Relaxed structures: Fm-3m VN(100) on Fm-3m CoSi2(110)

12 cells of VN(100) on 5 of CoSi2(110), with [02-1] along [1-11]; the film is strained by +2.4% and −3.5% in the plane and +0.5% along its normal. The learned potential PET-MAD placed the film on the substrate, for up to three pairs of terminations. DFT then relaxed up to 6 Å on each side of the interface, with the rest of the substrate held and the rest of the film rigid, and the same atoms of each slab alone.

The interface (35 Co, 72 N, 70 Si and 72 V atoms), relaxed in r2SCAN+rVV10:
249
Lattice="-7.5065 5.3079 0 -3.7533 -10.6159 0 0 0 38.4" pbc="T T F"
Co -7.511 -5.305 7.296
Co -3.758 -5.305 7.296
Co -7.511 0.003 7.296
Co -3.758 0.003 7.296
Co -0.004 0.003 7.296
Si -9.386 -6.584 7.36
Si -5.633 -6.584 7.36
Si -9.386 -4.029 7.365
Si -5.633 -4.029 7.365
Si -1.879 -4.029 7.365
Si -9.386 -1.276 7.36
Si -5.633 -1.276 7.36
Si -1.88 -1.276 7.36
Si -5.633 1.279 7.365
Si -1.879 1.279 7.365
Si -3.753 -9.294 9.139
Si -7.507 -6.623 9.139
Si -3.753 -6.623 9.139
Si -7.506 -3.986 9.139
Si -3.753 -3.986 9.139
Si -7.507 -1.315 9.139
Si -3.753 -1.315 9.139
Si -7.506 1.322 9.139
Si -3.753 1.322 9.139
Si -7.507 3.993 9.139
Co -5.631 -7.959 9.165
Co -9.384 -2.651 9.165
Co -5.631 -2.651 9.165
Co -1.877 -2.651 9.165
Co -5.631 2.656 9.165
Si -9.383 -6.629 11.041
Si -5.63 -6.629 11.041
Co -7.508 -5.307 11.006
Co -3.755 -5.307 11.006
Si -9.384 -3.981 11.039
Si -5.63 -3.981 11.039
Si -1.877 -3.981 11.039
Si -9.383 -1.321 11.041
Si -5.63 -1.321 11.041
Si -1.877 -1.321 11.041
Co -7.508 0.001 11.006
Co -3.755 0.001 11.006
Co -0.002 0.001 11.006
Si -5.63 1.327 11.039
Si -1.877 1.327 11.039
Si -3.753 -9.289 12.89
Co -5.63 -7.962 12.89
Si -7.507 -6.635 12.89
Si -3.753 -6.635 12.89
Si -7.507 -3.981 12.89
Si -3.753 -3.981 12.89
Co -9.383 -2.654 12.89
Co -5.63 -2.654 12.89
Co -1.877 -2.654 12.89
Si -7.507 -1.327 12.89
Si -3.753 -1.327 12.89
Si -7.507 1.327 12.89
Si -3.753 1.327 12.89
Co -5.63 2.654 12.89
Si -7.507 3.981 12.89
Si -5.616 -6.613 14.733
Si -1.89 1.293 14.725
Co -3.754 -10.613 14.776
Co -7.501 -5.314 14.783
Co -3.726 -5.289 14.768
Si -9.376 -3.981 14.761
Si -5.627 -3.973 14.787
Si -1.873 -3.936 14.797
Si -5.634 -1.362 14.779
Si -9.377 -1.34 14.751
Si -1.88 -1.336 14.801
Co -7.505 0.012 14.797
Co -3.783 -0.023 14.791
Si -5.632 1.356 14.764
Si -5.632 3.982 14.762
Co -5.647 -7.984 16.535
Si -3.74 -9.271 16.626
Si -3.754 -6.647 16.596
Si -3.752 -3.98 16.623
Si -7.499 -1.309 16.617
Si -7.504 1.337 16.635
Si -3.772 1.311 16.634
Si -7.503 -6.624 16.664
Si -7.475 -4.07 16.694
Co -9.319 -2.68 16.654
Co -5.638 -2.694 16.735
Si -3.753 -1.303 16.693
Co -5.672 2.708 16.673
Si -7.527 4.085 16.7
Co -1.866 -2.6 16.779
Si -9.353 -1.296 18.324
Si -5.72 -1.264 18.346
Si -5.549 -6.694 18.381
Si -1.843 -4.035 18.404
Si -5.632 1.355 18.352
Si -1.97 1.379 18.396
Si -9.438 -6.545 18.479
Co -3.718 -5.299 18.477
Si -9.291 -4.003 18.485
Co -3.783 -10.429 18.611
Si -5.67 -4.004 18.625
Si -1.835 -1.24 18.621
Co -3.844 -0.026 18.643
Co -7.434 -5.429 18.692
Co -7.499 0.044 18.845
N -2.851 -4.241 20.006
N -5.551 -3.412 20.404
N -1.817 -1.66 20.425
N -4.6 -9.658 20.517
N -4.493 -0.733 20.53
N -6.587 -5.995 20.571
N -7.483 0.109 20.731
V -5.58 -7.813 20.794
N -3.714 -6.983 20.756
V -10.376 -3.455 20.819
V -3.692 -2.583 20.835
V -9.426 -0.709 20.789
V -5.575 1.011 20.796
N -3.722 1.976 20.806
N -6.604 2.699 20.839
V -8.349 -6.934 20.862
V -4.505 -5.179 20.86
V -7.721 -4.268 20.865
N -8.396 -2.478 20.878
V -6.389 -1.522 20.86
V -2.724 0.339 20.874
V -8.542 1.782 20.869
V -7.419 4.399 20.896
N -9.399 -5.213 21.02
V -5.452 -3.31 22.619
V -1.682 -1.631 22.641
V -4.748 -9.602 22.69
V -6.592 -6.143 22.677
V -2.847 -4.309 22.746
V -4.755 -0.846 22.654
N -5.542 -7.801 22.835
V -3.701 -6.864 22.758
N -4.71 -5.156 22.842
N -7.329 -4.278 22.804
V -8.476 -2.623 22.834
N -3.613 -2.47 22.789
N -6.585 -1.682 22.84
N -9.33 -0.744 22.839
N -2.796 0.071 22.822
V -7.366 0.17 22.763
N -5.515 1.024 22.845
N -8.446 1.867 22.841
V -3.614 1.939 22.805
V -6.587 2.761 22.836
N -8.452 -6.946 22.876
V -9.221 -4.99 22.938
N -10.359 -3.387 22.854
N -7.41 4.624 22.865
N -4.756 -9.573 24.813
N -6.622 -6.081 24.819
N -2.872 -4.31 24.818
V -7.409 -4.247 24.823
N -5.545 -3.392 24.811
N -1.786 -1.644 24.808
N -4.707 -0.741 24.802
N -7.382 0.165 24.838
V -8.523 -7.118 24.924
N -3.63 -6.927 24.876
V -4.783 -5.266 24.94
N -9.282 -5.199 24.915
V -10.404 -3.534 24.944
N -8.459 -2.528 24.899
V -3.656 -2.439 24.929
V -6.586 -1.676 24.919
V -9.247 -0.649 24.92
V -2.865 0.04 24.928
V -5.476 1.162 24.911
V -8.54 1.783 24.944
N -3.6 1.911 24.874
N -6.65 2.782 24.883
V -7.459 4.67 24.918
V -5.487 -7.688 24.955
V -4.632 -9.592 26.906
N -5.57 -7.823 26.906
N -8.385 -6.939 26.906
V -3.693 -6.939 26.906
V -6.508 -6.054 26.906
V -9.323 -5.169 26.906
N -4.632 -5.169 26.906
N -7.447 -4.285 26.906
V -2.755 -4.285 26.906
N -10.262 -3.4 26.906
V -5.57 -3.4 26.906
V -8.385 -2.515 26.906
N -3.693 -2.515 26.906
N -6.508 -1.631 26.906
V -1.817 -1.631 26.906
N -9.323 -0.746 26.906
V -4.632 -0.746 26.906
V -7.447 0.139 26.906
N -2.755 0.139 26.906
N -5.57 1.023 26.906
N -8.385 1.908 26.906
V -3.693 1.908 26.906
V -6.508 2.793 26.906
N -7.447 4.562 26.906
N -4.62 -9.592 28.942
N -3.682 -6.938 28.942
N -6.497 -6.053 28.942
N -9.312 -5.168 28.942
N -2.744 -4.284 28.942
N -5.559 -3.399 28.942
N -8.374 -2.514 28.942
N -1.806 -1.63 28.942
N -4.62 -0.745 28.942
N -7.436 0.14 28.942
N -3.682 1.909 28.942
N -6.497 2.794 28.942
V -5.56 -7.822 29.062
V -8.375 -6.937 29.062
V -4.622 -5.168 29.062
V -7.436 -4.283 29.062
V -10.251 -3.398 29.062
V -3.683 -2.514 29.062
V -6.498 -1.629 29.062
V -9.313 -0.744 29.062
V -2.745 0.14 29.062
V -5.56 1.025 29.062
V -8.375 1.91 29.062
V -7.436 4.564 29.062
V -4.641 -9.595 30.865
V -3.703 -6.941 30.865
V -6.518 -6.057 30.865
V -9.333 -5.172 30.865
V -2.765 -4.287 30.865
V -5.58 -3.403 30.865
V -8.395 -2.518 30.865
V -1.827 -1.633 30.865
V -4.641 -0.749 30.865
V -7.456 0.136 30.865
V -3.703 1.905 30.865
V -6.518 2.79 30.865
N -5.571 -7.824 31.117
N -8.386 -6.939 31.117
N -4.633 -5.17 31.117
N -7.448 -4.285 31.117
N -10.263 -3.401 31.117
N -3.695 -2.516 31.117
N -6.509 -1.631 31.117
N -9.324 -0.747 31.117
N -2.756 0.138 31.117
N -5.571 1.023 31.117
N -8.386 1.907 31.117
N -7.448 4.561 31.117

The strained slab of Fm-3m VN(100) alone (72 N and 72 V atoms), relaxed in r2SCAN+rVV10:
144
Lattice="-7.5065 5.3079 0 -3.7533 -10.6159 0 0 0 24" pbc="T T F"
N -4.675 -9.466 6.736
N -3.709 -6.804 6.747
N -6.552 -5.927 6.737
N -9.339 -5.034 6.745
N -2.794 -4.158 6.739
N -5.583 -3.266 6.742
N -8.425 -2.388 6.74
N -1.832 -1.497 6.743
N -4.671 -0.619 6.737
N -7.459 0.273 6.74
N -3.71 2.042 6.743
N -6.549 2.921 6.736
V -5.559 -7.669 7.008
V -8.457 -6.831 7.011
V -4.707 -5.066 7.011
V -7.429 -4.127 7.008
V -10.338 -3.295 7.012
V -3.677 -2.362 7.008
V -6.575 -1.523 7.011
V -9.3 -0.588 7.008
V -2.826 0.245 7.011
V -5.558 1.178 7.008
V -8.451 2.016 7.011
V -7.435 4.717 7.008
V -4.566 -9.378 8.83
V -3.827 -6.898 8.833
V -6.443 -5.839 8.83
V -9.456 -5.127 8.831
V -2.69 -4.071 8.83
V -5.703 -3.358 8.832
V -8.321 -2.302 8.83
V -1.95 -1.588 8.832
V -4.566 -0.533 8.829
V -7.58 0.18 8.831
V -3.826 1.951 8.831
V -6.443 3.006 8.829
N -5.687 -7.71 8.925
N -8.335 -6.796 8.939
N -4.581 -5.027 8.939
N -7.563 -4.171 8.925
N -10.211 -3.258 8.94
N -3.809 -2.402 8.925
N -6.458 -1.488 8.938
N -9.439 -0.633 8.925
N -2.705 0.282 8.939
N -5.686 1.136 8.925
N -8.335 2.051 8.939
N -7.563 4.675 8.925
N -4.572 -9.429 10.938
N -3.758 -6.83 10.947
N -6.449 -5.89 10.938
N -9.388 -5.061 10.946
N -2.695 -4.121 10.939
N -5.635 -3.291 10.946
N -8.326 -2.351 10.939
N -1.881 -1.522 10.946
N -4.572 -0.583 10.938
N -7.511 0.248 10.945
N -3.758 2.017 10.946
N -6.449 2.956 10.938
V -5.67 -7.746 11.035
V -7.547 -4.207 11.036
V -3.793 -2.439 11.036
V -9.423 -0.668 11.035
V -5.67 1.1 11.036
V -7.546 4.639 11.035
V -8.254 -6.738 11.071
V -4.501 -4.967 11.07
V -10.13 -3.2 11.07
V -6.377 -1.429 11.07
V -2.624 0.34 11.071
V -8.254 2.11 11.07
V -4.723 -9.477 13.013
N -5.661 -7.707 13.013
N -8.476 -6.823 13.013
V -3.784 -6.823 13.013
V -6.599 -5.938 13.013
V -9.414 -5.053 13.013
N -4.723 -5.053 13.013
N -7.538 -4.169 13.013
V -2.846 -4.169 13.013
N -10.352 -3.284 13.013
V -5.661 -3.284 13.013
V -8.476 -2.399 13.013
N -3.784 -2.399 13.013
N -6.599 -1.515 13.013
V -1.908 -1.515 13.013
N -9.414 -0.63 13.013
V -4.723 -0.63 13.013
V -7.538 0.255 13.013
N -2.846 0.255 13.013
N -5.661 1.139 13.013
N -8.476 2.024 13.013
V -3.784 2.024 13.013
V -6.599 2.909 13.013
N -7.538 4.678 13.013
N -4.711 -9.476 15.05
N -3.773 -6.822 15.05
N -6.588 -5.937 15.05
N -9.403 -5.053 15.05
N -2.835 -4.168 15.05
N -5.65 -3.283 15.05
N -8.465 -2.398 15.05
N -1.896 -1.514 15.05
N -4.711 -0.629 15.05
N -7.526 0.255 15.05
N -3.773 2.025 15.05
N -6.588 2.909 15.05
V -5.651 -7.706 15.169
V -8.466 -6.821 15.169
V -4.712 -5.052 15.169
V -7.527 -4.167 15.169
V -10.342 -3.282 15.169
V -3.774 -2.398 15.169
V -6.589 -1.513 15.169
V -9.404 -0.628 15.169
V -2.836 0.256 15.169
V -5.651 1.141 15.169
V -8.466 2.026 15.169
V -7.527 4.68 15.169
V -4.732 -9.479 16.973
V -3.794 -6.825 16.973
V -6.609 -5.941 16.973
V -9.424 -5.056 16.973
V -2.856 -4.171 16.973
V -5.671 -3.287 16.973
V -8.486 -2.402 16.973
V -1.917 -1.518 16.973
V -4.732 -0.633 16.973
V -7.547 0.252 16.973
V -3.794 2.021 16.973
V -6.609 2.906 16.973
N -5.662 -7.708 17.225
N -8.477 -6.823 17.225
N -4.724 -5.054 17.225
N -7.539 -4.169 17.225
N -10.354 -3.285 17.225
N -3.785 -2.4 17.225
N -6.6 -1.515 17.225
N -9.415 -0.631 17.225
N -2.847 0.254 17.225
N -5.662 1.139 17.225
N -8.477 2.023 17.225
N -7.539 4.677 17.225
